Relaxed surfaces of SrGdCuSe3 (Pnma)

Miller indices refer to the conventional cell with roughly a = 10.8 Å, b = 4.1 Å, c = 13.6 Å. A slab's termination, or an adsorbate's site, needn't be the most stable one. Unless it was free, the lattice is the bulk crystal's, which may come from another functional.

A (001) slab (4 Cu, 4 Gd, 12 Se and 4 Sr atoms), relaxed in r2SCAN+rVV10:
24
Lattice="4.0859 0 0 0 10.6795 0 0 0 28.8492" pbc="T T F"
Sr 1.021 2.5 8.32
Se 3.064 4.514 9.112
Se 3.064 0.539 9.198
Se 1.021 7.905 10.009
Cu 3.064 2.546 10.68
Gd 1.021 5.364 11.048
Gd 1.021 10.406 11.168
Cu 3.064 7.899 11.431
Se 1.021 2.565 12.022
Se 3.064 5.933 12.955
Se 3.064 9.783 13.038
Sr 3.064 2.848 14.366
Sr 1.021 7.831 14.483
Se 1.021 0.896 15.812
Se 1.021 4.746 15.894
Se 3.064 8.114 16.828
Cu 1.021 2.781 17.418
Gd 3.064 0.274 17.681
Gd 3.064 5.316 17.801
Cu 1.021 8.134 18.169
Se 3.064 2.774 18.841
Se 1.021 6.165 19.737
Se 1.021 10.141 19.651
Sr 3.064 8.18 20.529

A (001) slab with H added as an adsorbate (8 Cu, 8 Gd, 1 H, 24 Se and 8 Sr atoms, net moment 0.3 μB), relaxed in r2SCAN+rVV10 with the first 36 atoms held:
49
Lattice="8.1719 0 0 0 10.6795 0 0 0 28.8492" pbc="T T F"
Sr 1.021 2.5 7.07
Sr 5.107 2.5 7.07
Se 3.064 0.539 7.948
Se 7.15 0.539 7.948
Se 3.064 4.514 7.862
Se 7.15 4.514 7.862
Se 1.021 7.905 8.759
Se 5.107 7.905 8.759
Cu 3.064 2.546 9.43
Cu 7.15 2.546 9.43
Gd 1.021 5.364 9.798
Gd 5.107 5.364 9.798
Gd 1.021 10.406 9.918
Gd 5.107 10.406 9.918
Cu 3.064 7.899 10.181
Cu 7.15 7.899 10.181
Se 1.021 2.565 10.772
Se 5.107 2.565 10.772
Se 3.064 5.933 11.705
Se 7.15 5.933 11.705
Se 3.064 9.783 11.788
Se 7.15 9.783 11.788
Sr 3.064 2.848 13.116
Sr 7.15 2.848 13.116
Sr 1.021 7.831 13.233
Sr 5.107 7.831 13.233
Se 1.021 0.896 14.562
Se 5.107 0.896 14.562
Se 1.021 4.746 14.644
Se 5.107 4.746 14.644
Se 3.064 8.114 15.578
Se 7.15 8.114 15.578
Cu 1.021 2.781 16.168
Cu 5.107 2.781 16.168
Gd 3.064 0.274 16.431
Gd 7.15 0.274 16.431
Gd 3.079 5.418 16.597
Gd 7.135 5.418 16.597
Cu 1.022 8.139 16.947
Cu 5.107 8.147 16.99
Se 3.067 2.802 17.576
Se 7.147 2.802 17.576
Se 1.022 10.187 18.282
Se 1.022 6.169 18.412
Se 5.106 10.125 18.402
Se 5.107 6.246 18.526
Sr 2.91 8.241 19.626
Sr 7.304 8.241 19.626
H 1.02 8.27 21.046

A (001) slab (8 Cu, 8 Gd, 24 Se and 8 Sr atoms), relaxed in r2SCAN+rVV10 with the first 36 atoms held:
48
Lattice="8.1719 0 0 0 10.6795 0 0 0 28.8492" pbc="T T F"
Sr 1.021 2.5 7.07
Sr 5.107 2.5 7.07
Se 3.064 0.539 7.948
Se 7.15 0.539 7.948
Se 3.064 4.514 7.862
Se 7.15 4.514 7.862
Se 1.021 7.905 8.759
Se 5.107 7.905 8.759
Cu 3.064 2.546 9.43
Cu 7.15 2.546 9.43
Gd 1.021 5.364 9.798
Gd 5.107 5.364 9.798
Gd 1.021 10.406 9.918
Gd 5.107 10.406 9.918
Cu 3.064 7.899 10.181
Cu 7.15 7.899 10.181
Se 1.021 2.565 10.772
Se 5.107 2.565 10.772
Se 3.064 5.933 11.705
Se 7.15 5.933 11.705
Se 3.064 9.783 11.788
Se 7.15 9.783 11.788
Sr 3.064 2.848 13.116
Sr 7.15 2.848 13.116
Sr 1.021 7.831 13.233
Sr 5.107 7.831 13.233
Se 1.021 0.896 14.562
Se 5.107 0.896 14.562
Se 1.021 4.746 14.644
Se 5.107 4.746 14.644
Se 3.064 8.114 15.578
Se 7.15 8.114 15.578
Cu 1.021 2.781 16.168
Cu 5.107 2.781 16.168
Gd 3.064 0.274 16.431
Gd 7.15 0.274 16.431
Gd 7.15 5.313 16.548
Gd 3.064 5.313 16.551
Cu 1.02 8.119 16.915
Cu 5.106 8.12 16.916
Se 3.065 2.774 17.591
Se 7.15 2.774 17.591
Se 1.021 10.136 18.395
Se 5.108 10.137 18.395
Se 1.021 6.159 18.485
Se 5.108 6.159 18.484
Sr 3.063 8.175 19.266
Sr 7.15 8.174 19.268

A (101) slab (8 Cu, 8 Gd, 24 Se and 8 Sr atoms), relaxed in r2SCAN+rVV10 with the first 26 atoms held:
48
Lattice="4.0859 0 0 0 17.1756 0 0 0 32.8069" pbc="T T F"
Cu 1.021 15.209 12.087
Cu 3.064 5.862 12.356
Se 1.021 0.393 12.738
Se 3.064 14.086 12.972
Se 3.064 9.68 13.618
Sr 1.021 3.461 14.126
Sr 1.021 12.047 14.127
Gd 1.021 7.726 14.245
Gd 3.064 16.515 14.499
Se 3.064 5.798 14.791
Se 3.064 1.873 15.849
Cu 3.064 9.779 16.064
Se 1.021 15.547 16.252
Se 3.064 12.164 16.554
Cu 1.021 0.757 16.743
Se 1.021 8.662 16.957
Se 1.021 4.737 18.016
Gd 1.021 11.196 18.308
Gd 3.064 2.81 18.562
Sr 3.064 7.074 18.681
Sr 3.064 15.664 18.68
Se 1.021 0.855 19.189
Se 1.021 13.625 19.835
Se 3.064 10.142 20.069
Cu 1.021 4.674 20.451
Cu 3.064 12.502 20.72
Cu 3.064 3.298 8.101
Se 3.064 5.691 8.319
Se 1.021 2.075 8.427
Se 1.021 15.232 9.654
Gd 1.021 4.597 9.856
Sr 3.064 0.682 10.245
Gd 3.064 13.374 10.291
Se 1.021 11.324 10.393
Sr 3.064 8.97 10.536
Se 1.021 7.014 11.511
Se 3.064 3.516 11.772
Se 1.021 7.019 21.035
Se 3.064 3.522 21.296
Sr 1.021 1.566 22.271
Se 3.064 16.387 22.414
Gd 1.021 14.337 22.516
Sr 1.021 9.854 22.562
Gd 3.064 5.938 22.951
Se 3.064 12.479 23.153
Se 3.064 8.46 24.38
Se 1.021 4.845 24.487
Cu 1.021 7.237 24.706

A (012) slab (12 Cu, 12 Gd, 36 Se and 12 Sr atoms), relaxed in r2SCAN+rVV10:
72
Lattice="10.6795 0 0 0 15.7394 0 0 0 27.2266" pbc="T T F"
Cu 7.821 7.928 8.205
Se 5.719 9.015 8.312
Se 9.794 9.171 8.459
Se 7.859 5.575 8.707
Sr 3.05 10.11 9.269
Gd 5.222 6.491 9.371
Sr 8.339 2.658 9.529
Gd 10.414 6.719 9.455
Se 2.516 7.292 9.811
Se 4.422 3.822 10.049
Cu 8.183 14.906 10.016
Se 10.235 0.28 10.052
Se 0.486 3.978 10.137
Se 6.278 0.469 10.26
Se 8.124 12.589 10.397
Sr 7.722 9.598 10.797
Sr 2.358 1.634 10.865
Cu 2.531 5.078 10.906
Gd 0.074 13.452 11.071
Cu 7.853 5.86 11.179
Gd 5.6 13.679 11.191
Se 2.805 14.269 11.289
Se 0.942 10.734 11.567
Se 4.807 10.866 11.676
Se 5.898 7.094 12.004
Se 9.693 7.209 12.084
Se 7.874 3.619 12.337
Cu 2.799 12.047 12.415
Gd 5.143 4.377 12.728
Sr 2.905 8.351 12.713
Sr 8.228 0.627 12.892
Gd 10.516 4.585 12.865
Cu 8.148 12.716 12.865
Se 4.362 1.697 13.402
Se 2.54 5.332 13.391
Se 0.565 1.819 13.504
Se 10.114 13.92 13.723
Se 8.139 10.408 13.836
Se 6.318 14.042 13.825
Sr 2.452 15.112 14.334
Cu 2.531 3.023 14.361
Gd 0.163 11.154 14.362
Sr 7.774 7.388 14.513
Gd 5.537 11.363 14.499
Cu 7.881 3.692 14.812
Se 2.805 12.12 14.89
Se 0.987 8.531 15.143
Se 4.781 8.646 15.223
Se 5.872 4.873 15.551
Se 9.737 5.005 15.66
Se 7.875 1.471 15.938
Gd 5.079 2.06 16.036
Cu 2.826 9.88 16.047
Gd 10.605 2.287 16.155
Cu 8.149 10.661 16.32
Sr 2.958 6.141 16.429
Sr 8.322 14.105 16.361
Se 2.555 3.15 16.83
Se 4.401 15.27 16.967
Se 10.193 11.761 17.089
Cu 2.496 0.834 17.21
Se 6.258 11.918 17.178
Se 0.445 15.459 17.175
Se 8.164 8.448 17.415
Sr 2.34 13.082 17.698
Gd 0.266 9.02 17.772
Gd 5.457 9.249 17.855
Sr 7.63 5.63 17.958
Se 2.821 10.165 18.52
Se 0.885 6.568 18.767
Se 4.961 6.725 18.915
Cu 2.858 7.812 19.021

A (100) slab (4 Cu, 4 Gd, 12 Se and 4 Sr atoms), relaxed in r2SCAN+rVV10 with the first 6 atoms held:
24
Lattice="4.0859 0 0 0 13.4518 0 0 0 27.2037" pbc="T T F"
Se 3.064 8.144 12.669
Se 1.021 1.538 13.04
Gd 1.021 9.993 13.44
Gd 3.064 3.459 13.764
Se 3.064 11.914 14.164
Se 1.021 5.308 14.535
Se 1.021 5.488 7.997
Gd 3.064 3.671 8.538
Se 1.021 1.634 9.133
Se 1.021 11.089 10.667
Sr 1.021 6.709 10.782
Sr 3.064 0.034 11.054
Cu 1.021 3.01 11.119
Se 3.064 4.495 11.174
Cu 3.064 10.018 11.163
Cu 1.021 3.434 16.041
Se 1.021 8.957 16.03
Cu 3.064 10.442 16.085
Sr 1.021 13.418 16.15
Sr 3.064 6.742 16.422
Se 3.064 2.363 16.537
Se 3.064 11.818 18.071
Gd 1.021 9.781 18.665
Se 3.064 7.964 19.207

A (101) slab (12 Cu, 12 Gd, 36 Se and 12 Sr atoms), relaxed in r2SCAN+rVV10 with the first 30 atoms held:
72
Lattice="4.0859 0 0 0 17.1756 0 0 0 41.1709" pbc="T T F"
Se 3.064 1.873 15.849
Cu 3.064 9.779 16.064
Se 1.021 15.547 16.252
Se 3.064 12.164 16.554
Cu 1.021 0.757 16.743
Se 1.021 8.662 16.957
Se 1.021 4.737 18.016
Gd 1.021 11.196 18.308
Gd 3.064 2.81 18.562
Sr 3.064 7.074 18.681
Sr 3.064 15.664 18.68
Se 1.021 0.855 19.189
Se 1.021 13.625 19.835
Se 3.064 10.142 20.069
Cu 1.021 4.674 20.451
Cu 3.064 12.502 20.72
Se 1.021 7.034 21.102
Se 3.064 3.55 21.336
Se 3.064 16.32 21.982
Sr 1.021 1.511 22.491
Sr 1.021 10.101 22.49
Gd 1.021 14.366 22.609
Gd 3.064 5.98 22.863
Se 3.064 12.438 23.155
Se 3.064 8.513 24.213
Cu 3.064 16.419 24.428
Se 1.021 5.011 24.617
Se 3.064 1.629 24.918
Cu 1.021 7.397 25.107
Se 1.021 15.302 25.322
Cu 3.064 3.304 8.11
Se 3.064 5.704 8.339
Se 1.021 2.08 8.421
Se 1.021 15.19 9.608
Gd 1.021 4.593 9.863
Sr 3.064 0.636 10.215
Se 1.021 11.271 10.326
Gd 3.064 13.324 10.258
Sr 3.064 8.933 10.529
Se 1.021 6.979 11.553
Se 3.064 3.51 11.767
Cu 1.021 15.176 12.032
Cu 3.064 5.854 12.426
Se 1.021 0.329 12.697
Se 3.064 14.02 12.939
Se 3.064 9.695 13.612
Sr 1.021 3.453 14.076
Sr 1.021 12.01 14.155
Gd 1.021 7.691 14.279
Gd 3.064 16.528 14.482
Se 3.064 5.805 14.865
Se 1.021 11.371 26.306
Gd 1.021 0.648 26.689
Gd 3.064 9.485 26.892
Sr 3.064 5.165 27.016
Sr 3.064 13.723 27.095
Se 1.021 7.48 27.559
Se 1.021 3.156 28.232
Se 3.064 16.846 28.474
Cu 1.021 11.322 28.745
Cu 3.064 2 29.138
Se 1.021 13.665 29.404
Se 3.064 10.196 29.618
Sr 1.021 8.242 30.642
Se 3.064 5.904 30.845
Gd 1.021 3.852 30.913
Sr 1.021 16.54 30.956
Gd 3.064 12.582 31.308
Se 3.064 1.986 31.563
Se 3.064 15.096 32.75
Se 1.021 11.472 32.832
Cu 1.021 13.872 33.061
